Relaxed point defects in Zn2Ge3O8 (P4332)

Each is one defect in a periodic cell, named by the atoms that it adds and removes. Nearby atoms may have rearranged, and its site needn't be the most stable one. Unless it was free, the lattice is the bulk crystal's, which may come from another functional.

Zn in place of one Ge atom (Ge23O64Zn17, charge -1, atomic moments summing to 0.9 μB), loosely relaxed in r2SCAN:
104
Lattice="8.2166 8.2166 0 8.2166 0 -8.2166 0 8.2166 -8.2166" pbc="T T T"
Zn 8.23 8.222 -16.415
Zn 10.256 10.25 -14.39
Zn 14.374 14.367 -14.363
O 13.178 13.152 -13.463
Ge 7.222 9.242 -13.387
Ge 13.383 11.331 -13.359
O 11.412 11.405 -13.256
Ge 11.292 13.374 -13.313
O 7.06 7.357 -13.159
O 9.042 9.323 -13.207
Zn 8.221 12.319 -12.307
Zn 12.305 16.416 -12.312
O 13.164 11.184 -11.495
O 11.184 13.182 -11.5
O 7.287 9.127 -11.421
O 11.119 9.391 -11.433
Ge 7.186 7.158 -11.343
Ge 9.294 9.211 -11.304
O 9.389 11.142 -11.265
O 9.076 7.371 -11.239
Ge 11.337 11.285 -11.232
O 7.293 5.334 -11.138
O 5.296 7.29 -11.102
Zn 10.286 6.198 -10.292
Zn 6.147 10.295 -10.263
Zn 14.349 10.295 -10.259
Zn 10.271 14.358 -10.267
O 9.164 9.319 -9.455
O 7.359 3.285 -9.358
O 7.085 7.079 -9.364
O 11.262 11.376 -9.449
Ge 7.16 5.107 -9.251
Ge 5.098 7.187 -9.281
Ge 13.322 7.194 -9.277
O 7.234 11.501 -9.323
Ge 9.244 3.051 -9.213
Zn 9.25 11.234 -9.179
Ge 7.154 13.283 -9.231
O 9.138 5.032 -9.141
O 5.346 5.314 -9.132
O 3.278 7.078 -9.076
O 11.497 7.087 -9.072
O 5.241 9.065 -9.052
O 9.104 13.314 -9.086
O 13.463 9.078 -9.041
Zn 8.232 8.239 -8.214
Zn 4.138 12.314 -8.241
Zn 12.342 12.318 -8.235
O 9.354 3.249 -7.394
O 7.392 5.247 -7.362
O 1.23 7.044 -7.269
O 9.44 7.02 -7.291
O 5.034 7.297 -7.298
O 13.234 7.31 -7.294
O 9.326 11.509 -7.261
O 7.371 13.489 -7.336
Ge 9.21 5.135 -7.155
Ge 3.049 7.224 -7.187
Ge 11.26 7.225 -7.189
Ge 5.143 9.277 -7.234
Ge 13.346 9.288 -7.224
Ge 9.194 13.356 -7.154
O 11.187 5.242 -7.086
O 2.983 5.258 -7.072
O 3.257 9.045 -7.087
O 11.463 9.045 -7.07
O 7.016 0.922 -6.992
O 5.032 2.889 -7.012
O 7.026 9.121 -6.99
O 5.026 11.095 -7.027
Zn 10.257 10.266 -6.187
Zn 6.186 6.149 -6.143
O 9.406 5.023 -5.337
O 1.196 5.081 -5.313
O 3.21 6.997 -5.303
O 11.403 6.982 -5.305
O 5.254 9.348 -5.256
O 5.238 1.136 -5.244
O 4.975 4.939 -5.238
Ge 7.229 9.244 -5.171
Ge 5.174 3.119 -5.134
Ge 3.085 5.18 -5.103
O 6.993 2.913 -5.025
O 3.187 3.202 -5.024
O 9.049 9.346 -4.964
O 6.993 11.128 -5.032
O 7.085 7.36 -4.928
Zn 4.115 8.201 -4.096
Zn 8.205 12.347 -4.141
O 4.926 2.97 -3.26
O 2.979 4.976 -3.278
O 2.88 1.199 -3.19
O 7.3 9.138 -3.187
Ge 3.113 3.088 -3.052
Ge 7.197 7.149 -3.105
Ge 9.278 9.207 -3.079
O 1.134 2.978 -2.977
O 9.083 7.389 -2.968
O 7.307 5.335 -2.913
O 5.31 7.298 -2.882
O 0.918 1.231 -1.195
O 2.913 3.193 -1.231
O 7.077 7.09 -1.137
O 5.326 5.33 -0.914

Ge in place of one O atom (Ge25O63Zn16, charge +2), loosely relaxed in r2SCAN:
104
Lattice="8.2166 8.2166 0 8.2166 0 -8.2166 0 8.2166 -8.2166" pbc="T T T"
Zn 10.238 10.269 -14.41
Zn 14.333 14.315 -14.361
Ge 7.658 9.801 -13.78
Ge 9.204 7.393 -13.379
O 13.144 13.135 -13.412
Ge 13.347 11.32 -13.328
Ge 11.278 13.403 -13.308
O 7.29 7.102 -13.159
O 11.343 11.384 -13.232
Zn 12.333 8.22 -12.275
Zn 16.375 12.353 -12.314
O 10.961 9.376 -11.489
O 13.077 11.131 -11.454
O 11.13 13.157 -11.494
O 7.447 9.113 -11.377
Ge 7.137 7.179 -11.323
Ge 11.266 11.287 -11.27
O 7.285 5.358 -11.102
O 9.128 7.326 -11.116
O 5.306 7.369 -11.146
O 9.288 11.126 -11.144
Ge 9.252 9.163 -10.94
Zn 6.17 10.28 -10.298
Zn 10.271 14.416 -10.329
Zn 10.373 6.085 -10.205
Zn 14.342 10.294 -10.238
O 7.356 3.288 -9.37
O 7.066 7.119 -9.361
O 11.084 11.383 -9.441
Ge 5.104 7.225 -9.314
Ge 13.305 7.213 -9.257
O 7.351 11.504 -9.325
Ge 9.241 3.064 -9.237
Ge 7.141 5.104 -9.244
O 5.32 5.339 -9.165
O 9.165 9.448 -9.172
Ge 7.116 13.329 -9.232
O 9.132 5.026 -9.126
O 3.274 7.097 -9.115
O 5.227 9.103 -9.055
O 13.391 9.089 -9.058
Ge 9.22 11.301 -9.141
O 9.138 13.264 -9.123
O 11.488 7.109 -9.041
Zn 12.342 12.311 -8.287
Zn 4.108 12.313 -8.226
Zn 8.16 8.165 -8.068
O 9.335 3.253 -7.403
O 7.388 5.277 -7.379
O 7.392 13.485 -7.356
O 9.449 7.016 -7.265
O 1.221 7.058 -7.276
Ge 3.118 7.21 -7.266
O 5.03 7.309 -7.322
O 13.267 7.318 -7.278
O 9.337 11.497 -7.318
O 7.033 1.025 -7.183
Ge 9.205 5.143 -7.151
Ge 11.268 7.233 -7.159
Ge 5.119 9.307 -7.23
Ge 13.357 9.302 -7.229
Ge 9.203 13.336 -7.192
O 5 2.912 -7.052
O 11.187 5.248 -7.068
O 2.945 5.258 -7.101
O 3.218 9.028 -7.066
O 11.485 9.045 -7.028
O 6.981 9.174 -6.966
O 4.981 11.11 -6.998
Zn 10.25 10.222 -6.17
Zn 6.199 6.149 -6.146
O 5.411 1.208 -5.298
O 4.974 4.95 -5.267
O 9.41 5.043 -5.332
O 1.16 5.267 -5.306
O 3.243 6.969 -5.326
O 11.428 7.002 -5.284
Ge 5.17 3.124 -5.171
O 5.208 9.359 -5.238
O 3.157 3.224 -5.056
O 6.995 3.232 -5.142
Ge 3.159 5.143 -5.112
Ge 7.19 9.263 -5.147
O 9.012 9.359 -4.977
O 6.955 11.148 -5.001
O 7.048 7.377 -4.926
Zn 4.164 0.095 -4.203
Zn 8.247 4.228 -4.042
O 2.891 1.215 -3.251
O 4.949 2.963 -3.292
O 2.989 4.968 -3.302
O 7.282 9.148 -3.179
Ge 3.126 3.08 -3.057
Ge 7.166 7.179 -3.109
Ge 9.287 9.221 -3.115
O 1.14 2.999 -3.005
O 9.053 7.405 -2.976
O 7.273 5.36 -2.876
O 5.282 7.295 -2.865
O 0.972 1.247 -1.238
O 2.911 3.213 -1.245
O 7.061 7.093 -1.131
O 5.311 5.322 -0.896
Zn 8.232 8.259 -0.115

Ge in place of one O atom (Ge25O63Zn16, charge +4), loosely relaxed in r2SCAN:
104
Lattice="8.2166 8.2166 0 8.2166 0 -8.2166 0 8.2166 -8.2166" pbc="T T T"
Zn 10.553 10.487 -14.697
Zn 14.297 14.299 -14.41
Ge 9.287 7.482 -13.433
Ge 7.127 9.267 -13.403
O 13.15 13.153 -13.412
Ge 13.37 11.339 -13.327
Ge 11.268 13.396 -13.311
O 7.187 7.263 -13.178
O 11.372 11.399 -13.227
Zn 12.388 8.257 -12.261
Zn 16.393 12.342 -12.34
O 7.428 9.122 -11.474
O 11.022 9.386 -11.461
O 13.102 11.15 -11.457
O 11.138 13.159 -11.494
Ge 7.12 7.116 -11.304
O 9.152 7.355 -11.325
Ge 11.297 11.303 -11.258
O 9.312 11.112 -11.165
O 7.29 5.335 -11.129
O 5.303 7.354 -11.134
Ge 9.303 9.2 -10.993
Zn 6.144 10.331 -10.255
Zn 14.357 10.297 -10.263
Zn 10.256 14.406 -10.343
Zn 10.347 6.11 -10.217
O 7.35 3.284 -9.371
O 7.106 7.109 -9.391
O 11.092 11.389 -9.424
Ge 9.229 3.08 -9.253
Ge 5.107 7.208 -9.305
Ge 13.317 7.203 -9.281
O 7.375 11.515 -9.327
Ge 7.148 13.346 -9.254
Ge 7.141 5.086 -9.236
O 5.325 5.334 -9.154
O 9.127 9.436 -9.231
O 9.116 5.043 -9.143
O 3.274 7.083 -9.128
O 11.492 7.118 -9.072
O 5.276 9.078 -9.056
Ge 9.234 11.301 -9.126
O 9.156 13.281 -9.095
O 13.469 9.083 -9.046
Zn 16.41 8.319 -8.301
Zn 12.351 12.307 -8.25
Zn 8.176 8.17 -8.072
O 9.287 3.255 -7.415
O 7.381 5.262 -7.376
O 7.391 13.509 -7.359
O 9.445 7.009 -7.283
Ge 3.123 7.219 -7.305
O 5.029 7.291 -7.303
O 13.236 7.311 -7.294
O 9.352 11.514 -7.299
Ge 9.197 5.146 -7.153
O 1.223 7.115 -7.205
Ge 11.257 7.226 -7.183
Ge 5.168 9.306 -7.233
Ge 13.321 9.284 -7.246
Ge 9.187 13.351 -7.173
O 11.178 5.235 -7.082
O 3.281 9.013 -7.113
O 11.467 9.05 -7.07
O 7.026 0.897 -6.982
O 5.034 2.889 -7.004
O 2.952 5.291 -7.047
O 7.011 9.185 -6.974
O 4.938 11.107 -7.005
Zn 10.267 10.224 -6.155
Zn 6.239 6.18 -6.147
O 5.005 4.977 -5.256
O 9.399 5.017 -5.34
O 1.099 5.417 -5.285
O 11.392 6.989 -5.307
O 3.056 7.059 -5.261
O 5.257 1.12 -5.228
O 5.232 9.369 -5.25
Ge 5.191 3.147 -5.147
O 3.165 3.258 -5.053
Ge 3.17 5.174 -5.09
Ge 7.217 9.273 -5.149
O 7.043 2.893 -5.024
O 9.033 9.375 -4.969
O 6.973 11.161 -5.033
O 7.077 7.392 -4.936
Zn 8.227 4.15 -4.097
Zn 12.235 8.212 -4.109
O 4.948 2.985 -3.286
O 2.986 4.992 -3.299
O 2.879 1.237 -3.213
O 7.294 9.156 -3.188
Ge 3.119 3.096 -3.05
Ge 7.199 7.169 -3.124
Ge 9.276 9.231 -3.102
O 1.141 3.019 -3.005
O 9.072 7.416 -2.983
O 7.321 5.345 -2.902
O 5.31 7.285 -2.882
O 0.957 1.26 -1.224
O 2.906 3.23 -1.238
O 7.088 7.095 -1.14
O 5.339 5.326 -0.921
Zn 4.132 4.134 -0.041

Ge in place of one O atom (Ge25O63Zn16, charge +6), loosely relaxed in r2SCAN:
104
Lattice="8.2166 8.2166 0 8.2166 0 -8.2166 0 8.2166 -8.2166" pbc="T T T"
Zn 10.638 10.598 -14.789
Zn 14.288 14.269 -14.484
Ge 7.001 9.334 -13.387
O 13.178 13.18 -13.417
Ge 9.26 6.977 -13.314
Ge 13.374 11.354 -13.344
Ge 11.277 13.425 -13.326
O 7.394 7.326 -13.236
O 11.388 11.454 -13.25
Zn 12.413 8.263 -12.243
Zn 16.297 12.218 -12.223
O 11.006 9.425 -11.609
O 9.245 7.372 -11.488
O 7.468 9.125 -11.54
O 13.113 11.166 -11.477
O 11.156 13.195 -11.504
Ge 7.084 7.161 -11.298
Ge 11.315 11.348 -11.292
O 7.312 5.396 -11.16
O 5.289 7.395 -11.15
O 9.316 11.135 -11.185
Ge 9.34 9.234 -11.042
Zn 14.357 10.31 -10.277
Zn 10.251 14.408 -10.346
Zn 10.425 6.062 -10.175
Zn 6.105 10.371 -10.195
O 11.111 11.374 -9.457
O 7.338 3.327 -9.412
O 7.114 7.151 -9.419
Ge 5.062 7.227 -9.296
Ge 13.347 7.207 -9.278
O 9.146 9.397 -9.292
O 7.397 11.51 -9.329
Ge 7.167 13.345 -9.262
Ge 9.209 3.085 -9.237
Ge 7.145 5.126 -9.244
O 9.114 5.066 -9.159
O 5.319 5.372 -9.175
Ge 9.254 11.267 -9.177
O 3.22 7.101 -9.09
O 11.519 7.143 -9.086
O 13.504 9.09 -9.056
O 9.182 13.268 -9.076
O 5.246 9.077 -9.041
Zn 8.164 0.112 -8.261
Zn 12.361 12.314 -8.281
Zn 8.185 8.189 -8.074
O 9.256 3.284 -7.408
O 7.378 5.294 -7.397
O 7.432 13.492 -7.353
O 9.454 7.028 -7.303
Ge 3.076 7.251 -7.269
O 4.982 7.283 -7.279
O 13.259 7.339 -7.295
Ge 13.297 9.31 -7.277
O 9.372 11.402 -7.343
Ge 9.193 5.176 -7.159
Ge 11.262 7.236 -7.202
Ge 5.164 9.293 -7.208
Ge 9.191 13.187 -7.187
O 11.186 5.254 -7.097
O 11.464 9.059 -7.113
O 5.029 2.908 -7.005
O 2.894 5.302 -7.026
O 3.273 9.021 -7.043
O 7.004 9.168 -6.976
O 4.926 11.102 -7.011
O 7.036 0.951 -6.942
O 1.171 7.244 -6.939
Zn 6.258 6.21 -6.164
Zn 10.27 10.167 -6.128
O 9.405 5.045 -5.35
O 5.026 4.994 -5.264
O 1.064 5.174 -5.27
O 11.392 7.009 -5.332
O 5.192 1.117 -5.219
O 2.946 7.007 -5.171
Ge 7.219 9.259 -5.15
O 5.234 9.362 -5.248
O 3.187 3.228 -5.055
Ge 5.169 3.164 -5.142
Ge 3.229 5.113 -5.078
O 6.968 11.145 -5.073
O 7.017 2.929 -5.01
O 7.088 7.388 -4.931
O 9.031 9.379 -4.938
Zn 8.234 4.192 -4.115
Zn 12.163 8.207 -4.098
O 4.945 2.982 -3.276
O 2.982 4.959 -3.302
O 2.867 1.226 -3.162
O 7.288 9.156 -3.183
Ge 7.207 7.169 -3.123
Ge 9.26 9.225 -3.067
O 1.146 3 -2.972
Ge 3.118 3.068 -3.015
O 9.07 7.414 -2.974
O 7.33 5.347 -2.895
O 5.32 7.269 -2.879
O 0.93 1.261 -1.186
O 2.896 3.236 -1.211
O 7.109 7.091 -1.121
O 5.364 5.33 -0.893
Zn 4.14 4.144 -0.044

Ge in place of one O atom (Ge25O63Zn16, charge -2), loosely relaxed in r2SCAN:
104
Lattice="8.2166 8.2166 0 8.2166 0 -8.2166 0 8.2166 -8.2166" pbc="T T T"
Zn 10.307 10.339 -14.433
Zn 14.367 14.331 -14.437
Ge 9.399 8.535 -13.459
O 13.188 13.154 -13.493
Ge 7.198 9.182 -13.413
Ge 13.409 11.349 -13.349
Ge 11.318 13.391 -13.306
O 11.464 11.432 -13.222
O 6.769 7.24 -13.076
Zn 8.241 12.263 -12.351
Zn 8.19 4.177 -12.337
Zn 4.137 8.175 -12.303
Zn 12.288 8.277 -12.285
O 13.208 11.259 -11.462
O 11.241 13.214 -11.488
Ge 7.105 7.14 -11.295
O 7.158 9.036 -11.326
Ge 9.365 9.112 -11.205
Ge 11.374 11.311 -11.215
O 7.228 5.296 -11.099
O 11.287 9.445 -11.138
O 9.427 11.282 -11.137
O 5.207 7.206 -11.042
O 8.946 7.294 -10.838
Zn 10.287 6.1 -10.285
Zn 6.154 10.288 -10.285
Zn 14.343 10.274 -10.257
Zn 10.297 14.392 -10.292
O 9.155 9.473 -9.362
O 7.358 11.503 -9.366
O 11.148 11.468 -9.397
O 7.348 3.244 -9.335
O 7.005 7.025 -9.275
Ge 13.296 7.184 -9.315
Ge 7.161 13.318 -9.275
Ge 9.236 3.05 -9.224
Ge 7.127 5.069 -9.226
Ge 5.094 7.164 -9.244
Ge 9.259 11.291 -9.229
O 9.129 13.252 -9.154
O 9.102 5.006 -9.142
O 5.317 5.259 -9.104
O 11.481 7.046 -9.1
O 3.284 7.064 -9.069
O 5.295 9.064 -9.061
O 13.387 9.061 -9.098
Zn 8.225 8.196 -8.262
Zn 8.208 0.053 -8.182
Zn 4.12 4.107 -8.19
Zn 4.131 12.3 -8.242
O 1.261 6.987 -7.45
O 9.384 3.289 -7.426
O 9.345 11.482 -7.393
O 7.396 13.466 -7.39
O 7.386 5.203 -7.333
O 9.432 7.006 -7.308
O 5.058 7.279 -7.301
O 13.199 7.273 -7.342
Ge 5.187 9.297 -7.263
Ge 13.295 9.276 -7.268
Ge 9.205 5.13 -7.151
Ge 11.254 7.199 -7.209
Ge 3.074 7.268 -7.208
O 3.356 9.082 -7.22
Ge 9.219 13.359 -7.177
O 6.888 0.888 -7.082
O 11.197 5.238 -7.093
O 2.969 5.252 -7.072
O 11.424 9.026 -7.115
O 4.988 2.87 -7.025
O 7.054 9.134 -6.996
O 5.077 11.12 -7.033
Zn 10.245 10.254 -6.197
Zn 6.179 6.133 -6.139
O 5.198 1.141 -5.265
O 4.972 4.91 -5.255
O 9.434 5.031 -5.331
O 1.198 5.065 -5.345
O 3.354 6.968 -5.335
O 11.405 6.995 -5.319
Ge 7.229 9.249 -5.175
O 5.265 9.372 -5.248
Ge 5.175 3.093 -5.139
Ge 3.103 5.167 -5.123
O 6.969 2.92 -5.02
O 3.168 3.184 -5.039
O 9.049 9.345 -4.971
O 7.017 11.14 -5.038
O 7.093 7.362 -4.949
O 4.917 2.979 -3.251
O 2.978 4.958 -3.304
O 2.88 1.189 -3.205
O 7.297 9.133 -3.196
Ge 3.109 3.072 -3.067
Ge 7.191 7.143 -3.132
Ge 9.28 9.205 -3.088
O 1.125 2.978 -2.99
O 9.077 7.387 -2.981
O 7.315 5.327 -2.94
O 5.305 7.274 -2.917
O 0.927 1.227 -1.209
O 2.909 3.205 -1.25
O 7.073 7.086 -1.158
O 5.337 5.297 -0.947

Ge in place of one O atom (Ge25O63Zn16, charge +3, atomic moments summing to 0.8 μB), loosely relaxed in r2SCAN:
104
Lattice="8.2166 8.2166 0 8.2166 0 -8.2166 0 8.2166 -8.2166" pbc="T T T"
Zn 10.371 10.358 -14.536
Zn 14.317 14.307 -14.387
Ge 7.393 9.521 -13.575
Ge 9.212 7.417 -13.415
O 13.151 13.141 -13.414
Ge 13.36 11.326 -13.331
Ge 11.28 13.403 -13.311
O 7.273 7.156 -13.18
O 11.355 11.393 -13.233
Zn 12.349 8.239 -12.262
Zn 16.378 12.342 -12.318
O 10.977 9.39 -11.489
O 13.089 11.138 -11.459
O 11.138 13.158 -11.495
O 7.418 9.111 -11.376
Ge 7.124 7.159 -11.32
O 9.156 7.351 -11.275
Ge 11.282 11.296 -11.266
O 9.294 11.127 -11.152
O 7.299 5.357 -11.113
O 5.301 7.352 -11.144
Ge 9.26 9.196 -10.974
Zn 6.152 10.303 -10.27
Zn 10.265 14.41 -10.338
Zn 10.351 6.104 -10.217
Zn 14.35 10.293 -10.249
O 7.356 3.289 -9.377
O 7.092 7.115 -9.379
O 11.09 11.389 -9.435
Ge 5.103 7.214 -9.31
Ge 13.305 7.206 -9.272
O 7.364 11.507 -9.322
Ge 9.238 3.069 -9.242
Ge 7.147 5.1 -9.242
O 5.326 5.338 -9.159
O 9.162 9.44 -9.202
Ge 7.128 13.334 -9.242
O 9.13 5.034 -9.131
O 3.271 7.087 -9.117
O 11.485 7.113 -9.057
O 5.243 9.085 -9.051
O 13.409 9.087 -9.064
Ge 9.229 11.301 -9.135
O 9.148 13.274 -9.106
Zn 12.349 12.31 -8.269
Zn 8.172 8.172 -8.072
O 9.306 3.25 -7.403
O 7.389 5.271 -7.379
O 7.391 13.491 -7.359
O 9.451 7.016 -7.272
Ge 3.116 7.213 -7.281
O 5.022 7.297 -7.305
O 13.253 7.312 -7.291
O 9.348 11.5 -7.309
Ge 9.205 5.147 -7.151
O 1.209 7.089 -7.224
Ge 11.267 7.23 -7.17
Ge 5.141 9.303 -7.228
Ge 13.347 9.296 -7.247
Ge 9.193 13.334 -7.183
O 7.019 0.973 -7.12
O 11.185 5.243 -7.074
O 2.944 5.276 -7.075
O 3.244 9.02 -7.09
O 5.01 2.903 -7.022
O 11.489 9.047 -7.029
O 6.994 9.173 -6.969
O 4.972 11.105 -7.002
Zn 10.261 10.223 -6.158
Zn 6.222 6.165 -6.149
O 5.402 1.167 -5.262
O 4.982 4.978 -5.26
O 9.412 5.039 -5.337
O 1.13 5.331 -5.294
O 3.117 7.017 -5.285
O 11.422 6.999 -5.294
Ge 5.185 3.15 -5.155
O 5.216 9.358 -5.242
O 7.021 3.094 -5.08
O 3.163 3.243 -5.053
Ge 3.158 5.16 -5.097
Ge 7.203 9.264 -5.147
O 9.023 9.364 -4.973
O 6.965 11.149 -5.014
O 7.064 7.381 -4.929
Zn 4.116 0.061 -4.171
Zn 8.244 4.209 -4.072
O 4.947 2.975 -3.287
O 2.983 4.98 -3.297
O 2.891 1.224 -3.241
O 7.289 9.15 -3.182
Ge 3.123 3.088 -3.051
Ge 7.18 7.175 -3.114
Ge 9.287 9.223 -3.111
O 1.143 3.005 -3.004
O 9.061 7.409 -2.977
O 7.296 5.355 -2.886
O 5.292 7.288 -2.876
O 0.972 1.25 -1.233
O 2.909 3.218 -1.238
O 7.068 7.093 -1.137
O 5.321 5.321 -0.909
Zn 8.209 8.288 -0.111
Zn 4.12 4.109 -0.018

Ge in place of one O atom (Ge25O63Zn16, charge +5, atomic moments summing to 0.7 μB), loosely relaxed in r2SCAN:
104
Lattice="8.2166 8.2166 0 8.2166 0 -8.2166 0 8.2166 -8.2166" pbc="T T T"
Zn 10.591 10.541 -14.742
Zn 14.29 14.281 -14.441
Ge 9.268 7.219 -13.364
Ge 7.067 9.309 -13.394
O 13.161 13.163 -13.412
Ge 13.369 11.343 -13.335
Ge 11.272 13.408 -13.318
O 7.288 7.278 -13.206
O 11.377 11.423 -13.236
Zn 12.397 8.257 -12.256
Zn 16.347 12.284 -12.291
O 7.446 9.117 -11.505
O 11.018 9.403 -11.523
O 13.107 11.157 -11.466
O 11.146 13.175 -11.499
O 9.197 7.352 -11.396
Ge 7.102 7.13 -11.299
Ge 11.305 11.323 -11.272
O 9.313 11.122 -11.175
O 7.295 5.357 -11.14
O 5.298 7.369 -11.144
Ge 9.322 9.215 -11.018
Zn 14.358 10.304 -10.269
Zn 10.253 14.408 -10.348
Zn 10.389 6.091 -10.196
Zn 6.132 10.34 -10.234
O 7.345 3.303 -9.387
O 7.111 7.13 -9.405
O 11.099 11.384 -9.438
Ge 5.087 7.215 -9.302
Ge 13.333 7.208 -9.278
O 9.135 9.421 -9.261
O 7.384 11.511 -9.331
Ge 7.152 13.344 -9.258
Ge 9.22 3.084 -9.247
Ge 7.144 5.103 -9.239
O 9.117 5.055 -9.153
O 5.324 5.352 -9.162
O 3.251 7.089 -9.112
O 11.507 7.134 -9.075
O 5.26 9.075 -9.051
Ge 9.242 11.289 -9.147
O 9.166 13.281 -9.088
O 13.488 9.089 -9.047
Zn 8.187 0.105 -8.285
Zn 12.356 12.31 -8.264
Zn 8.182 8.182 -8.073
O 9.273 3.271 -7.414
O 7.382 5.279 -7.386
O 7.402 13.494 -7.357
O 9.45 7.02 -7.292
Ge 3.103 7.229 -7.291
O 5.007 7.288 -7.291
O 13.25 7.326 -7.291
Ge 13.311 9.297 -7.258
O 9.361 11.477 -7.316
Ge 9.197 5.162 -7.157
Ge 11.26 7.232 -7.189
Ge 5.164 9.299 -7.222
Ge 9.187 13.293 -7.183
O 11.183 5.245 -7.089
O 1.194 7.14 -7.099
O 3.27 9.012 -7.081
O 11.467 9.056 -7.083
O 7.04 0.92 -6.96
O 5.035 2.898 -7.002
O 2.931 5.294 -7.034
O 7.005 9.177 -6.977
O 4.926 11.102 -7.008
Zn 6.251 6.195 -6.155
Zn 10.264 10.205 -6.147
O 5.016 4.989 -5.257
O 9.403 5.032 -5.346
O 1.08 5.328 -5.273
O 11.394 6.997 -5.317
O 5.231 9.363 -5.251
O 5.232 1.119 -5.224
O 3.002 7.037 -5.219
Ge 7.217 9.266 -5.151
O 3.175 3.246 -5.054
Ge 5.179 3.16 -5.143
Ge 3.2 5.145 -5.084
O 6.968 11.152 -5.054
O 7.031 2.916 -5.015
O 9.031 9.378 -4.957
O 7.083 7.391 -4.932
Zn 8.233 4.176 -4.103
Zn 12.205 8.212 -4.107
O 4.948 2.981 -3.282
O 2.989 4.978 -3.299
O 2.874 1.233 -3.194
O 7.292 9.158 -3.187
Ge 7.201 7.171 -3.121
Ge 9.269 9.23 -3.089
O 1.143 3.012 -2.993
Ge 3.119 3.083 -3.034
O 9.07 7.418 -2.978
O 7.323 5.348 -2.898
O 5.314 7.282 -2.879
O 0.946 1.262 -1.209
O 2.901 3.231 -1.226
O 7.097 7.095 -1.129
O 5.347 5.33 -0.91
Zn 4.135 4.138 -0.044

Ge in place of one O atom (Ge25O63Zn16, charge -1, atomic moments summing to 0.6 μB), loosely relaxed in r2SCAN:
104
Lattice="8.2166 8.2166 0 8.2166 0 -8.2166 0 8.2166 -8.2166" pbc="T T T"
Zn 10.481 10.383 -14.597
Zn 14.362 14.346 -14.409
Ge 9.409 8.775 -13.466
O 13.182 13.149 -13.486
Ge 7.174 9.213 -13.421
Ge 13.41 11.341 -13.352
Ge 11.308 13.379 -13.31
O 11.456 11.413 -13.232
O 6.934 7.243 -13.106
Zn 8.187 4.159 -12.332
Zn 12.305 8.27 -12.28
Zn 8.229 12.288 -12.334
Zn 12.328 16.396 -12.299
O 13.197 11.243 -11.467
O 11.22 13.189 -11.495
Ge 7.135 7.132 -11.304
O 7.206 9.046 -11.336
Ge 9.369 9.101 -11.184
O 9.406 11.227 -11.154
Ge 11.368 11.296 -11.22
O 7.234 5.291 -11.105
O 5.237 7.216 -11.075
O 11.277 9.429 -11.137
O 8.992 7.275 -10.934
Zn 10.297 6.086 -10.258
Zn 6.167 10.287 -10.293
Zn 14.338 10.267 -10.257
Zn 10.289 14.382 -10.305
O 9.153 9.459 -9.355
O 7.363 11.505 -9.363
O 11.132 11.464 -9.405
O 7.339 3.243 -9.342
O 7.028 7.025 -9.299
Ge 5.101 7.159 -9.267
Ge 13.295 7.184 -9.304
Ge 7.16 13.324 -9.26
Ge 9.223 3.046 -9.23
Ge 7.125 5.066 -9.232
Ge 9.253 11.287 -9.217
O 9.1 5 -9.135
O 5.313 5.263 -9.118
O 11.479 7.047 -9.086
O 3.283 7.051 -9.083
O 5.321 9.049 -9.073
O 13.379 9.063 -9.092
O 9.13 13.264 -9.138
Zn 8.196 0.051 -8.189
Zn 4.112 4.108 -8.194
Zn 8.223 8.187 -8.242
Zn 4.138 12.307 -8.248
O 9.347 3.27 -7.423
O 9.345 11.487 -7.385
O 7.387 13.47 -7.376
O 7.377 5.203 -7.338
O 1.242 7.027 -7.346
O 9.43 6.997 -7.3
O 5.051 7.266 -7.301
O 13.198 7.274 -7.326
O 3.377 9.058 -7.278
Ge 5.211 9.282 -7.271
Ge 13.286 9.275 -7.264
Ge 9.195 5.123 -7.151
Ge 3.079 7.246 -7.221
Ge 11.252 7.196 -7.198
Ge 9.207 13.365 -7.163
O 6.882 0.896 -7.08
O 11.186 5.223 -7.089
O 2.963 5.262 -7.072
O 11.42 9.024 -7.098
O 4.977 2.873 -7.016
O 7.064 9.132 -6.993
O 5.061 11.106 -7.038
Zn 10.238 10.255 -6.189
Zn 6.182 6.129 -6.138
O 9.424 5.012 -5.333
O 1.188 5.064 -5.333
O 3.245 7.007 -5.314
O 11.399 6.982 -5.31
O 5.26 9.361 -5.258
O 5.21 1.133 -5.248
O 4.952 4.931 -5.25
Ge 7.229 9.242 -5.167
Ge 5.157 3.109 -5.135
Ge 3.083 5.179 -5.109
O 6.959 2.935 -5.015
O 3.164 3.191 -5.033
O 9.048 9.34 -4.965
O 7.014 11.132 -5.041
O 7.089 7.356 -4.943
O 2.978 4.956 -3.294
O 2.879 1.189 -3.194
O 4.918 2.979 -3.249
O 7.293 9.129 -3.193
Ge 3.107 3.071 -3.058
Ge 7.187 7.144 -3.124
Ge 9.278 9.2 -3.083
O 1.124 2.973 -2.985
O 9.074 7.384 -2.979
O 7.313 5.328 -2.926
O 5.302 7.269 -2.908
O 0.925 1.223 -1.204
O 2.902 3.202 -1.239
O 7.07 7.089 -1.15
O 5.337 5.298 -0.942
